Relaxed crystal structures

Ni3SnBiS2 (R-3m), relaxed in r2SCAN:
{"group": "R-3m", "cell": {"a": 5.693, "c": 12.835}, "sites": [["Ni", "9d", 0.5, 0, 0.5], ["Sn", "3a", 0, 0, 0], ["Bi", "3b", 0, 0, 0.5], ["S", "6c", 0, 0, 0.276]]}

Ni3SnBiS2 (R-3m), relaxed in r2SCAN:
{"group": "R-3m", "cell": {"a": 5.571, "c": 13.35}, "sites": [["Ni", "9d", 0.5, 0, 0.5], ["Bi", "3a", 0, 0, 0], ["Sn", "3b", 0, 0, 0.5], ["S", "6c", 0, 0, 0.2765]]}

Ni3GeBiS2 (R-3m), relaxed in r2SCAN:
{"group": "R-3m", "cell": {"a": 5.654, "c": 12.498}, "sites": [["Ni", "9d", 0.5, 0, 0.5], ["Ge", "3a", 0, 0, 0], ["Bi", "3b", 0, 0, 0.5], ["S", "6c", 0, 0, 0.2772]]}

Ni3SnSbS2 (R-3m), relaxed in r2SCAN:
{"group": "R-3m", "cell": {"a": 5.561, "c": 12.83}, "sites": [["Ni", "9d", 0.5, 0, 0.5], ["Sn", "3a", 0, 0, 0], ["Sb", "3b", 0, 0, 0.5], ["S", "6c", 0, 0, 0.2806]]}

Ni3HgGeS2 (R-3m), relaxed in r2SCAN:
{"group": "R-3m", "cell": {"a": 5.41, "c": 13}, "sites": [["Ni", "9d", 0.5, 0, 0.5], ["Ge", "3a", 0, 0, 0], ["Hg", "3b", 0, 0, 0.5], ["S", "6c", 0, 0, 0.2775]]}

Ni3BiSbS2 (R-3m), relaxed in r2SCAN:
{"group": "R-3m", "cell": {"a": 5.826, "c": 12.553}, "sites": [["Ni", "9d", 0.5, 0, 0.5], ["Sb", "3a", 0, 0, 0], ["Bi", "3b", 0, 0, 0.5], ["S", "6c", 0, 0, 0.2735]]}

Ni3BiSbSe2 (R-3m), relaxed in r2SCAN:
{"group": "R-3m", "cell": {"a": 5.848, "c": 13.233}, "sites": [["Ni", "9d", 0.5, 0, 0.5], ["Sb", "3a", 0, 0, 0], ["Bi", "3b", 0, 0, 0.5], ["Se", "6c", 0, 0, 0.2801]]}
